Relaxed structures from a DFT study of Al at the Σ7 (0001) twist grain boundary in hcp Ru

They can include metastable forms and reference structures, such as a clean host or a free molecule. Learned potentials proposed many of the starting structures, and made any amorphous part.

A periodic cell (AlRu251), relaxed in r2SCAN with the first 42 atoms held:
252
Lattice="12.3917 0 0 -6.1959 10.7316 0 0 0 25.8435" pbc="T T T"
Ru 8.261 0 1.094
Ru 2.065 3.577 1.094
Ru -4.131 7.154 1.094
Ru 5.596 0.525 1.155
Ru 2.943 1.006 1.155
Ru 0.365 1.547 1.186
Ru 10.049 2.046 1.155
Ru 7.354 2.487 1.186
Ru 4.674 3.119 1.186
Ru -0.6 4.102 1.155
Ru 9.139 4.584 1.155
Ru 6.561 5.124 1.186
Ru 3.853 5.623 1.155
Ru 1.158 6.065 1.186
Ru -1.523 6.697 1.186
Ru 5.596 7.679 1.155
Ru 2.943 8.161 1.155
Ru 0.365 8.702 1.186
Ru -2.343 9.2 1.155
Ru -5.039 9.642 1.186
Ru 4.674 10.274 1.186
Ru 4.131 0 24.749
Ru 6.796 0.525 24.688
Ru 9.449 1.006 24.688
Ru -0.365 1.547 24.658
Ru 2.343 2.046 24.688
Ru 5.038 2.487 24.658
Ru 7.718 3.119 24.658
Ru -2.065 3.577 24.749
Ru 0.6 4.102 24.688
Ru 3.253 4.584 24.688
Ru 5.831 5.124 24.658
Ru 8.539 5.623 24.688
Ru -1.158 6.065 24.658
Ru 1.522 6.697 24.658
Ru 4.131 7.154 24.749
Ru 6.796 7.679 24.688
Ru -2.943 8.161 24.688
Ru -0.365 8.702 24.658
Ru 2.343 9.2 24.688
Ru 5.038 9.642 24.658
Ru -4.674 10.274 24.658
Ru 4.127 0 3.299
Ru 1.483 0.495 3.254
Ru 11.217 1.04 3.254
Ru 8.561 1.527 3.257
Ru 5.878 2.044 3.256
Ru 3.233 2.553 3.257
Ru 0.588 3.076 3.253
Ru 10.322 3.578 3.298
Ru 7.68 4.072 3.257
Ru 5.022 4.616 3.255
Ru 2.366 5.105 3.253
Ru -0.318 5.621 3.266
Ru -2.963 6.128 3.254
Ru 6.784 6.653 3.256
Ru 4.128 7.155 3.298
Ru 1.482 7.65 3.252
Ru -1.174 8.195 3.252
Ru -3.831 8.682 3.257
Ru 5.879 9.198 3.254
Ru 3.233 9.706 3.256
Ru 0.588 10.229 3.258
Ru 8.257 -0.001 5.365
Ru 5.6 0.509 5.382
Ru 2.949 1.023 5.381
Ru 0.299 1.531 5.389
Ru 10.024 2.045 5.379
Ru 7.368 2.55 5.393
Ru 4.713 3.073 5.394
Ru 2.061 3.578 5.373
Ru -0.596 4.086 5.38
Ru 9.144 4.599 5.392
Ru 6.494 5.111 5.394
Ru 3.833 5.622 5.378
Ru 1.171 6.126 5.392
Ru -1.484 6.651 5.392
Ru 8.255 7.154 5.364
Ru 5.601 7.664 5.379
Ru 2.949 8.178 5.38
Ru 0.295 8.687 5.401
Ru -2.366 9.202 5.38
Ru -5.024 9.704 5.391
Ru 4.712 10.225 5.389
Ru 1.471 0.506 7.529
Ru 11.206 1.026 7.525
Ru 8.547 1.53 7.54
Ru 5.885 2.045 7.53
Ru 3.233 2.559 7.547
Ru 0.586 3.064 7.527
Ru 10.311 3.575 7.546
Ru 7.669 4.084 7.54
Ru 5.009 4.607 7.533
Ru 2.358 5.107 7.531
Ru -0.316 5.623 7.548
Ru -2.967 6.131 7.532
Ru 6.776 6.645 7.542
Ru 1.469 7.665 7.518
Ru -1.187 8.186 7.525
Ru -3.844 8.685 7.543
Ru 5.885 9.2 7.53
Ru 3.235 9.709 7.541
Ru 0.581 10.219 7.546
Ru 4.121 7.157 7.559
Ru -2.074 10.73 7.561
Ru 2.048 3.585 9.629
Ru -0.592 4.073 9.632
Ru 1.16 6.116 9.632
Ru 8.252 7.154 9.621
Ru 2.055 10.73 9.623
Ru 5.597 0.504 9.665
Ru 2.951 1.028 9.664
Ru 0.305 1.538 9.66
Ru 10.016 2.051 9.657
Ru 7.357 2.537 9.665
Ru 4.701 3.084 9.668
Ru 9.154 4.606 9.678
Ru 6.496 5.109 9.672
Ru 3.813 5.63 9.661
Ru -1.496 6.66 9.659
Ru 5.594 7.657 9.666
Ru 2.946 8.177 9.663
Ru 0.301 8.68 9.676
Ru -2.382 9.203 9.669
Ru -5.035 9.694 9.668
Ru 4.697 10.235 9.668
Ru 1.499 0.486 11.724
Ru 11.229 1.09 11.726
Ru 5.819 2.034 11.737
Ru 7.705 4.029 11.743
Ru 4.996 4.67 11.734
Ru 1.498 7.613 11.747
Ru 5.818 9.184 11.739
Ru 8.547 1.543 11.764
Ru 3.248 2.583 11.766
Ru 0.62 3.02 11.79
Ru 10.264 3.527 11.835
Ru 2.32 5.106 11.79
Al -0.43 5.596 11.764
Ru -3.002 6.141 11.79
Ru 6.792 6.635 11.764
Ru 4.124 7.167 11.834
Ru -1.175 8.29 11.762
Ru -3.872 8.686 11.772
Ru 3.233 9.697 11.764
Ru 0.59 10.208 11.765
Ru -2.06 10.723 11.826
Ru 8.27 0.003 14.013
Ru 2.091 3.568 14.019
Ru -4.122 7.161 14.026
Ru 10.883 0.461 14.103
Ru 1.174 1.081 14.117
Ru 3.864 1.528 14.074
Ru 6.571 2.031 14.11
Ru 9.145 2.574 14.086
Ru -0.602 3.053 14.061
Ru 4.692 4.037 14.114
Ru 7.363 4.668 14.11
Ru -2.32 5.11 14.082
Ru 0.413 5.607 14.09
Ru 2.963 6.149 14.081
Ru 5.61 6.63 14.082
Ru -1.514 7.593 14.095
Ru 1.179 8.248 14.116
Ru 3.868 8.687 14.076
Ru 6.574 9.185 14.111
Ru -3.248 9.726 14.08
Ru -0.589 10.206 14.078
Ru 4.141 -0.001 16.22
Ru 6.798 0.502 16.178
Ru 9.443 1.024 16.18
Ru -0.305 1.54 16.169
Ru 2.382 2.049 16.181
Ru 5.036 2.536 16.178
Ru 7.689 3.083 16.18
Ru -2.053 3.578 16.224
Ru 0.599 4.074 16.173
Ru 3.249 4.603 16.18
Ru 5.894 5.112 16.18
Ru 8.58 5.628 16.18
Ru -1.156 6.113 16.175
Ru 1.494 6.663 16.171
Ru 4.144 7.156 16.223
Ru 6.796 7.657 16.182
Ru -2.944 8.179 16.175
Ru -0.304 8.688 16.176
Ru 2.383 9.207 16.178
Ru 5.037 9.696 16.179
Ru -4.7 10.236 16.182
Ru 8.269 0 18.286
Ru 10.922 0.506 18.314
Ru 1.184 1.027 18.316
Ru 3.843 1.53 18.305
Ru 6.505 2.043 18.315
Ru 9.156 2.554 18.303
Ru -0.582 3.068 18.304
Ru 2.072 3.577 18.284
Ru 4.725 4.082 18.316
Ru 7.381 4.605 18.316
Ru -2.352 5.109 18.305
Ru 0.31 5.62 18.312
Ru 2.96 6.133 18.302
Ru 5.613 6.644 18.306
Ru -4.122 7.155 18.286
Ru -1.47 7.657 18.313
Ru 1.187 8.182 18.312
Ru 3.843 8.687 18.304
Ru 6.505 9.198 18.316
Ru -3.234 9.707 18.304
Ru -0.583 10.222 18.304
Ru 1.484 6.649 20.449
Ru 4.136 -0.001 20.479
Ru 6.792 0.509 20.463
Ru 9.444 1.023 20.463
Ru -0.297 1.534 20.451
Ru 2.367 2.047 20.462
Ru 5.024 2.549 20.453
Ru 7.68 3.072 20.453
Ru -2.06 3.578 20.478
Ru 0.597 4.086 20.464
Ru 3.248 4.6 20.462
Ru 5.9 5.11 20.452
Ru 8.563 5.624 20.463
Ru -1.17 6.127 20.45
Ru 4.135 7.154 20.48
Ru 6.793 7.664 20.463
Ru -2.947 8.176 20.463
Ru -0.296 8.688 20.45
Ru 2.367 9.2 20.462
Ru 5.024 9.704 20.453
Ru -4.711 10.226 20.453
Ru 8.263 0 22.546
Ru 2.067 3.577 22.545
Ru -4.128 7.154 22.547
Ru 10.908 0.494 22.589
Ru 1.173 1.039 22.589
Ru 3.829 1.526 22.587
Ru 6.512 2.043 22.589
Ru 9.157 2.551 22.587
Ru -0.589 3.075 22.588
Ru 4.712 4.071 22.589
Ru 7.369 4.616 22.589
Ru -2.366 5.104 22.588
Ru 0.317 5.62 22.589
Ru 2.961 6.128 22.588
Ru 5.607 6.653 22.588
Ru -1.483 7.648 22.588
Ru 1.173 8.193 22.59
Ru 3.829 8.681 22.587
Ru 6.512 9.197 22.589
Ru -3.235 9.705 22.588
Ru -0.589 10.229 22.587

A periodic cell (AlRu251), relaxed in r2SCAN with the first 42 atoms held:
252
Lattice="12.3917 0 0 -6.1959 10.7316 0 0 0 25.8435" pbc="T T T"
Ru 8.261 0 1.094
Ru 2.065 3.577 1.094
Ru -4.131 7.154 1.094
Ru 5.596 0.525 1.155
Ru 2.943 1.006 1.155
Ru 0.365 1.547 1.186
Ru 10.049 2.046 1.155
Ru 7.354 2.487 1.186
Ru 4.674 3.119 1.186
Ru -0.6 4.102 1.155
Ru 9.139 4.584 1.155
Ru 6.561 5.124 1.186
Ru 3.853 5.623 1.155
Ru 1.158 6.065 1.186
Ru -1.523 6.697 1.186
Ru 5.596 7.679 1.155
Ru 2.943 8.161 1.155
Ru 0.365 8.702 1.186
Ru -2.343 9.2 1.155
Ru -5.039 9.642 1.186
Ru 4.674 10.274 1.186
Ru 4.131 0 24.749
Ru 6.796 0.525 24.688
Ru 9.449 1.006 24.688
Ru -0.365 1.547 24.658
Ru 2.343 2.046 24.688
Ru 5.038 2.487 24.658
Ru 7.718 3.119 24.658
Ru -2.065 3.577 24.749
Ru 0.6 4.102 24.688
Ru 3.253 4.584 24.688
Ru 5.831 5.124 24.658
Ru 8.539 5.623 24.688
Ru -1.158 6.065 24.658
Ru 1.522 6.697 24.658
Ru 4.131 7.154 24.749
Ru 6.796 7.679 24.688
Ru -2.943 8.161 24.688
Ru -0.365 8.702 24.658
Ru 2.343 9.2 24.688
Ru 5.038 9.642 24.658
Ru -4.674 10.274 24.658
Ru 4.127 0.002 3.301
Ru 1.485 0.494 3.253
Ru 11.219 1.04 3.252
Ru 8.564 1.528 3.258
Ru 5.88 2.044 3.255
Ru 3.235 2.551 3.253
Ru 0.59 3.076 3.267
Ru -2.066 3.577 3.296
Ru 7.681 4.072 3.255
Ru 5.023 4.617 3.255
Ru 2.366 5.105 3.254
Ru -0.316 5.622 3.253
Ru -2.962 6.13 3.255
Ru 6.785 6.654 3.256
Ru 4.128 7.154 3.299
Ru 1.484 7.648 3.256
Ru -1.172 8.195 3.256
Ru -3.83 8.682 3.256
Ru 5.879 9.198 3.254
Ru 3.235 9.707 3.257
Ru 0.59 10.231 3.257
Ru 8.26 0 5.365
Ru 5.604 0.509 5.383
Ru 2.951 1.023 5.391
Ru 0.301 1.533 5.388
Ru 10.03 2.047 5.39
Ru 7.372 2.55 5.392
Ru 4.717 3.071 5.39
Ru 2.064 3.579 5.366
Ru -0.592 4.088 5.38
Ru 9.146 4.6 5.378
Ru 6.495 5.111 5.39
Ru 3.832 5.625 5.38
Ru 1.175 6.126 5.4
Ru -1.48 6.651 5.389
Ru 8.259 7.155 5.362
Ru 5.603 7.663 5.379
Ru 2.951 8.177 5.382
Ru 0.3 8.688 5.394
Ru -2.364 9.201 5.381
Ru -5.019 9.703 5.391
Ru 4.714 10.226 5.391
Ru 1.476 0.505 7.525
Ru 11.208 1.027 7.519
Ru 8.557 1.534 7.546
Ru 5.89 2.044 7.53
Ru 3.242 2.554 7.532
Ru 10.319 3.578 7.549
Ru 7.669 4.084 7.528
Ru 5.014 4.606 7.53
Ru 2.359 5.111 7.536
Ru -0.306 5.625 7.528
Ru -2.957 6.135 7.54
Ru 6.783 6.646 7.539
Ru 1.475 7.657 7.537
Ru -1.181 8.185 7.529
Ru -3.838 8.688 7.541
Ru 5.889 9.2 7.53
Ru 3.239 9.711 7.543
Ru 0.588 10.224 7.542
Ru 4.124 0.003 7.563
Ru 0.585 3.068 7.553
Ru 4.125 7.156 7.558
Ru 8.259 0.001 9.623
Ru 0.313 1.538 9.644
Ru 2.056 3.572 9.616
Ru -0.596 4.081 9.646
Ru 8.256 7.157 9.619
Ru 5.603 0.5 9.665
Ru 2.95 1.031 9.677
Ru 10.028 2.052 9.673
Ru 7.364 2.538 9.667
Ru 4.706 3.081 9.667
Ru 9.15 4.606 9.658
Ru 6.506 5.11 9.665
Ru 3.824 5.626 9.661
Ru 1.164 6.108 9.674
Ru -1.493 6.666 9.66
Ru 5.6 7.657 9.664
Ru 2.958 8.183 9.67
Ru 0.314 8.689 9.666
Ru -2.369 9.205 9.665
Ru -5.03 9.693 9.662
Ru 4.712 10.242 9.665
Ru 5.822 2.024 11.735
Ru 7.731 4.039 11.732
Ru 5.031 4.669 11.734
Ru -0.388 5.633 11.748
Ru 1.514 7.612 11.738
Ru -1.152 8.227 11.733
Ru 5.831 9.189 11.734
Ru 4.131 0.003 11.832
Ru 1.541 0.422 11.759
Ru 11.234 1.092 11.759
Ru 8.531 1.531 11.771
Ru 3.278 2.558 11.785
Al 0.647 3.069 11.832
Ru 10.284 3.592 11.825
Ru 2.362 5.13 11.774
Ru -2.954 6.147 11.759
Ru 6.793 6.628 11.764
Ru 4.116 7.135 11.825
Ru -3.868 8.69 11.763
Ru 3.266 9.75 11.763
Ru 0.599 10.206 11.768
Ru -4.131 7.154 14.015
Ru 2.069 10.728 14.018
Ru 10.87 0.461 14.122
Ru 1.154 1.083 14.099
Ru 3.86 1.53 14.09
Ru 6.56 2.028 14.11
Ru 9.142 2.572 14.071
Ru -0.616 3.049 14.07
Ru 2.091 3.597 14.053
Ru 4.681 4.034 14.104
Ru 7.357 4.668 14.105
Ru -2.343 5.111 14.073
Ru 0.381 5.605 14.098
Ru 2.948 6.144 14.088
Ru 5.6 6.63 14.077
Ru -1.517 7.614 14.11
Ru 1.158 8.242 14.11
Ru 3.855 8.69 14.076
Ru 6.559 9.185 14.108
Ru -3.246 9.724 14.073
Ru -0.596 10.203 14.082
Ru 6.79 0.501 16.18
Ru 9.433 1.024 16.184
Ru -0.31 1.53 16.181
Ru 2.371 2.042 16.182
Ru 5.031 2.538 16.181
Ru 7.685 3.083 16.174
Ru -2.054 3.575 16.215
Ru 0.594 4.077 16.171
Ru 3.242 4.601 16.181
Ru 5.887 5.112 16.177
Ru 8.567 5.627 16.174
Ru -1.165 6.115 16.178
Ru 1.488 6.66 16.18
Ru 4.137 7.155 16.221
Ru 6.791 7.654 16.178
Ru -2.957 8.179 16.177
Ru -0.311 8.686 16.179
Ru 2.373 9.204 16.178
Ru 5.026 9.689 16.181
Ru -4.708 10.24 16.172
Ru -2.06 10.728 16.224
Ru 10.916 0.504 18.316
Ru 1.178 1.026 18.313
Ru 3.835 1.53 18.304
Ru 6.5 2.042 18.316
Ru 9.15 2.555 18.303
Ru -0.589 3.066 18.304
Ru 2.065 3.575 18.288
Ru 4.72 4.082 18.316
Ru 7.375 4.603 18.314
Ru -2.36 5.106 18.297
Ru 0.305 5.617 18.308
Ru 2.956 6.13 18.301
Ru 5.607 6.644 18.304
Ru -4.128 7.153 18.286
Ru -1.477 7.658 18.314
Ru 1.179 8.181 18.315
Ru 3.835 8.683 18.306
Ru 6.501 9.196 18.314
Ru -3.242 9.707 18.303
Ru -0.589 10.221 18.305
Ru 2.066 10.73 18.288
Ru 4.132 -0.001 20.48
Ru 6.788 0.508 20.464
Ru 9.44 1.022 20.463
Ru -0.3 1.532 20.453
Ru 2.363 2.045 20.463
Ru 5.021 2.549 20.454
Ru 7.677 3.071 20.451
Ru -2.063 3.577 20.478
Ru 0.592 4.087 20.46
Ru 3.244 4.599 20.463
Ru 5.896 5.11 20.452
Ru 8.561 5.622 20.462
Ru -1.175 6.125 20.451
Ru 1.48 6.648 20.454
Ru 4.132 7.153 20.48
Ru 6.789 7.662 20.462
Ru -2.951 8.176 20.463
Ru -0.3 8.687 20.451
Ru 2.363 9.2 20.464
Ru 5.021 9.703 20.452
Ru -4.715 10.226 20.452
Ru 8.261 -0.001 22.546
Ru 2.065 3.576 22.547
Ru -4.13 7.153 22.546
Ru 10.906 0.494 22.589
Ru 1.171 1.038 22.589
Ru 3.827 1.526 22.587
Ru 6.511 2.043 22.589
Ru 9.156 2.551 22.588
Ru -0.591 3.075 22.589
Ru 4.71 4.071 22.589
Ru 7.367 4.615 22.589
Ru -2.369 5.103 22.587
Ru 0.314 5.619 22.589
Ru 2.959 6.128 22.588
Ru 5.605 6.652 22.587
Ru -1.485 7.648 22.589
Ru 1.17 8.193 22.589
Ru 3.828 8.68 22.588
Ru 6.511 9.197 22.589
Ru -3.237 9.705 22.588
Ru -0.591 10.229 22.588

A periodic cell (AlRu251), relaxed in r2SCAN with the first 42 atoms held:
252
Lattice="12.3917 0 0 -6.1959 10.7316 0 0 0 25.8435" pbc="T T T"
Ru 8.261 0 1.094
Ru 2.065 3.577 1.094
Ru -4.131 7.154 1.094
Ru 5.596 0.525 1.155
Ru 2.943 1.006 1.155
Ru 0.365 1.547 1.186
Ru 10.049 2.046 1.155
Ru 7.354 2.487 1.186
Ru 4.674 3.119 1.186
Ru -0.6 4.102 1.155
Ru 9.139 4.584 1.155
Ru 6.561 5.124 1.186
Ru 3.853 5.623 1.155
Ru 1.158 6.065 1.186
Ru -1.523 6.697 1.186
Ru 5.596 7.679 1.155
Ru 2.943 8.161 1.155
Ru 0.365 8.702 1.186
Ru -2.343 9.2 1.155
Ru -5.039 9.642 1.186
Ru 4.674 10.274 1.186
Ru 4.131 0 24.749
Ru 6.796 0.525 24.688
Ru 9.449 1.006 24.688
Ru -0.365 1.547 24.658
Ru 2.343 2.046 24.688
Ru 5.038 2.487 24.658
Ru 7.718 3.119 24.658
Ru -2.065 3.577 24.749
Ru 0.6 4.102 24.688
Ru 3.253 4.584 24.688
Ru 5.831 5.124 24.658
Ru 8.539 5.623 24.688
Ru -1.158 6.065 24.658
Ru 1.522 6.697 24.658
Ru 4.131 7.154 24.749
Ru 6.796 7.679 24.688
Ru -2.943 8.161 24.688
Ru -0.365 8.702 24.658
Ru 2.343 9.2 24.688
Ru 5.038 9.642 24.658
Ru -4.674 10.274 24.658
Ru 1.484 0.494 3.263
Ru 11.219 1.039 3.252
Ru 8.563 1.527 3.256
Ru 5.881 2.043 3.252
Ru 3.234 2.554 3.257
Ru 0.593 3.077 3.257
Ru 10.324 3.578 3.295
Ru 7.681 4.072 3.255
Ru 5.025 4.616 3.263
Ru 2.366 5.102 3.257
Ru -0.316 5.623 3.263
Ru -2.961 6.13 3.257
Ru 6.787 6.653 3.257
Ru 4.131 7.156 3.295
Ru 1.485 7.651 3.252
Ru -1.172 8.195 3.255
Ru -3.83 8.682 3.257
Ru 5.88 9.198 3.255
Ru 3.235 9.707 3.256
Ru 0.59 10.23 3.256
Ru -2.066 10.73 3.295
Ru 8.261 0 5.365
Ru 5.605 0.509 5.381
Ru 2.951 1.018 5.373
Ru 0.298 1.528 5.382
Ru 10.029 2.046 5.381
Ru 7.372 2.549 5.391
Ru 4.723 3.072 5.382
Ru 2.065 3.577 5.393
Ru -0.595 4.089 5.373
Ru 9.149 4.6 5.38
Ru 6.496 5.11 5.395
Ru 3.838 5.625 5.372
Ru 1.173 6.132 5.382
Ru -1.479 6.648 5.395
Ru -4.131 7.155 5.365
Ru 5.604 7.663 5.38
Ru 2.952 8.178 5.381
Ru 0.301 8.688 5.392
Ru -2.363 9.201 5.38
Ru -5.019 9.705 5.395
Ru 4.716 10.226 5.391
Ru 1.475 0.508 7.537
Ru 11.211 1.03 7.53
Ru 8.555 1.535 7.543
Ru 5.891 2.043 7.53
Ru 3.244 2.554 7.503
Ru 0.586 3.067 7.502
Ru 7.674 4.083 7.53
Ru 5.016 4.603 7.538
Ru 2.359 5.113 7.502
Ru -0.302 5.622 7.537
Ru -2.957 6.133 7.541
Ru 6.786 6.647 7.541
Ru 1.479 7.66 7.53
Ru -1.18 8.184 7.53
Ru -3.836 8.684 7.542
Ru 5.891 9.197 7.53
Ru 3.243 9.709 7.543
Ru 0.586 10.222 7.543
Ru 4.127 0.002 7.558
Ru -2.066 3.579 7.558
Ru 4.128 7.153 7.558
Ru 8.259 0.001 9.621
Al 2.063 3.578 9.633
Ru 8.259 7.155 9.625
Ru 5.602 0.501 9.666
Ru 2.947 1.017 9.671
Ru 0.313 1.524 9.671
Ru 10.021 2.052 9.666
Ru 7.352 2.538 9.668
Ru 4.717 3.088 9.67
Ru -0.596 4.093 9.672
Ru 9.168 4.602 9.667
Ru 6.514 5.112 9.666
Ru 3.839 5.624 9.671
Ru 1.16 6.12 9.671
Ru -1.491 6.664 9.666
Ru 5.594 7.644 9.667
Ru 2.959 8.18 9.666
Ru 0.319 8.677 9.668
Ru -2.376 9.218 9.667
Ru -5.029 9.687 9.666
Ru 4.715 10.249 9.668
Ru 1.518 0.444 11.741
Ru 11.228 1.091 11.736
Ru 5.828 2.029 11.738
Ru 7.718 4.035 11.734
Ru 5.048 4.673 11.742
Ru -0.38 5.617 11.743
Ru 1.521 7.615 11.736
Ru -1.162 8.247 11.734
Ru 5.826 9.183 11.735
Ru 8.531 1.532 11.766
Ru 3.236 2.571 11.802
Ru 0.606 3.064 11.802
Ru 10.323 3.581 11.829
Ru 2.347 5.097 11.803
Ru -2.944 6.152 11.77
Ru 6.797 6.627 11.77
Ru 4.132 7.154 11.829
Ru -3.86 8.685 11.771
Ru 3.253 9.731 11.764
Ru 0.601 10.203 11.765
Ru -2.07 10.729 11.828
Ru 8.263 -0.001 14.017
Ru 2.067 3.576 14.006
Ru -4.129 7.153 14.017
Ru 10.872 0.455 14.11
Ru 1.163 1.088 14.11
Ru 3.862 1.535 14.069
Ru 6.565 2.029 14.109
Ru 9.138 2.569 14.079
Ru -0.599 3.043 14.069
Ru 4.675 4.037 14.111
Ru 7.354 4.663 14.108
Ru -2.344 5.108 14.082
Ru 0.366 5.602 14.109
Ru 2.938 6.15 14.07
Ru 5.599 6.63 14.082
Ru -1.518 7.61 14.107
Ru 1.158 8.243 14.11
Ru 3.857 8.688 14.078
Ru 6.563 9.184 14.106
Ru -3.249 9.72 14.082
Ru -0.597 10.202 14.079
Ru 6.789 0.5 16.178
Ru 9.435 1.025 16.178
Ru -0.312 1.533 16.177
Ru 2.374 2.052 16.182
Ru 5.027 2.538 16.177
Ru 7.683 3.082 16.177
Ru 10.326 3.576 16.218
Ru 0.594 4.074 16.182
Ru 3.235 4.604 16.182
Ru 5.883 5.112 16.177
Ru 8.565 5.627 16.18
Ru -1.169 6.114 16.177
Ru 1.487 6.658 16.177
Ru 4.133 7.157 16.218
Ru 6.79 7.656 16.18
Ru -2.956 8.178 16.18
Ru -0.312 8.687 16.177
Ru 2.371 9.204 16.178
Ru 5.028 9.692 16.177
Ru -4.707 10.236 16.177
Ru -2.061 10.729 16.218
Ru 8.262 -0.001 18.286
Ru 10.914 0.505 18.314
Ru 1.179 1.026 18.315
Ru 3.836 1.529 18.303
Ru 6.498 2.043 18.313
Ru 9.15 2.553 18.303
Ru -0.592 3.067 18.303
Ru 2.066 3.576 18.288
Ru 4.718 4.083 18.315
Ru 7.374 4.604 18.314
Ru -2.361 5.107 18.304
Ru 0.301 5.619 18.315
Ru 2.954 6.132 18.302
Ru 5.605 6.644 18.304
Ru -4.129 7.153 18.288
Ru -1.478 7.658 18.315
Ru 1.178 8.181 18.313
Ru 3.835 8.684 18.304
Ru 6.499 9.197 18.315
Ru -3.242 9.708 18.304
Ru -0.59 10.222 18.304
Ru 4.132 0 20.48
Ru 6.788 0.509 20.462
Ru 9.44 1.022 20.463
Ru -0.3 1.532 20.451
Ru 2.363 2.045 20.463
Ru 5.02 2.549 20.452
Ru 7.675 3.071 20.452
Ru -2.065 3.576 20.48
Ru 0.592 4.085 20.463
Ru 3.244 4.6 20.463
Ru 5.895 5.11 20.452
Ru 8.558 5.623 20.464
Ru -1.176 6.126 20.452
Ru 1.479 6.649 20.452
Ru 4.131 7.154 20.48
Ru 6.788 7.663 20.463
Ru -2.952 8.177 20.464
Ru -0.3 8.687 20.452
Ru 2.363 9.2 20.463
Ru 5.02 9.704 20.452
Ru -4.716 10.226 20.452
Ru 8.261 -0.001 22.546
Ru 2.065 3.576 22.546
Ru -4.131 7.154 22.546
Ru 10.906 0.494 22.588
Ru 1.171 1.039 22.589
Ru 3.827 1.526 22.588
Ru 6.51 2.042 22.588
Ru 9.155 2.55 22.587
Ru -0.591 3.076 22.588
Ru 4.71 4.071 22.589
Ru 7.366 4.615 22.589
Ru -2.369 5.103 22.588
Ru 0.314 5.619 22.589
Ru 2.959 6.127 22.588
Ru 5.604 6.652 22.588
Ru -1.486 7.648 22.589
Ru 1.171 8.193 22.589
Ru 3.827 8.681 22.587
Ru 6.51 9.197 22.589
Ru -3.236 9.705 22.588
Ru -0.591 10.229 22.587
